Relaxed surfaces of MnB2F8 (Pnma)

Miller indices refer to the conventional cell with roughly a = 8.6 Å, b = 5.5 Å, c = 10.9 Å. A slab's termination, or an adsorbate's site, needn't be the most stable one. Unless it was free, the lattice is the bulk crystal's, which may come from another functional.

A (001) slab (8 B, 32 F and 4 Mn atoms), relaxed in r2SCAN+U with the first 16 atoms held:
44
Lattice="5.4584 0 0 0 8.5306 0 0 0 25.0248" pbc="T T F"
B 4.094 7.255 10.782
Mn 4.094 2.163 10.971
F 4.094 0.02 11.329
B 1.365 4.267 11.497
F 0.223 3.437 11.615
F 2.506 3.437 11.615
F 4.094 6.299 11.803
F 1.365 5.219 12.467
F 1.365 0.954 12.558
F 4.094 2.034 13.222
F 0.223 7.702 13.409
F 2.506 7.702 13.409
B 1.365 0.002 13.528
F 4.094 4.285 13.696
Mn 4.094 6.429 14.053
B 4.094 2.99 14.243
F 4.094 3.473 7.1
F 1.365 2.203 7.841
F 2.947 5.313 7.852
F 5.241 5.313 7.852
B 4.094 4.438 8.019
F 1.365 8.475 8.276
Mn 1.365 6.369 8.742
B 1.365 1.286 8.816
F 4.094 3.966 9.343
F 0.213 1.399 9.648
F 2.516 1.399 9.648
F 2.95 7.098 9.998
F 5.238 7.098 9.998
F 1.365 4.808 10.195
F 1.365 0.543 14.83
F 2.95 2.832 15.027
F 5.238 2.832 15.027
F 0.213 5.665 15.377
F 2.516 5.665 15.377
F 4.094 8.231 15.682
B 1.365 5.552 16.209
Mn 1.365 2.103 16.283
F 1.365 4.21 16.749
B 4.094 0.173 17.006
F 2.947 1.048 17.172
F 5.241 1.048 17.172
F 1.365 6.468 17.184
F 4.094 7.738 17.924
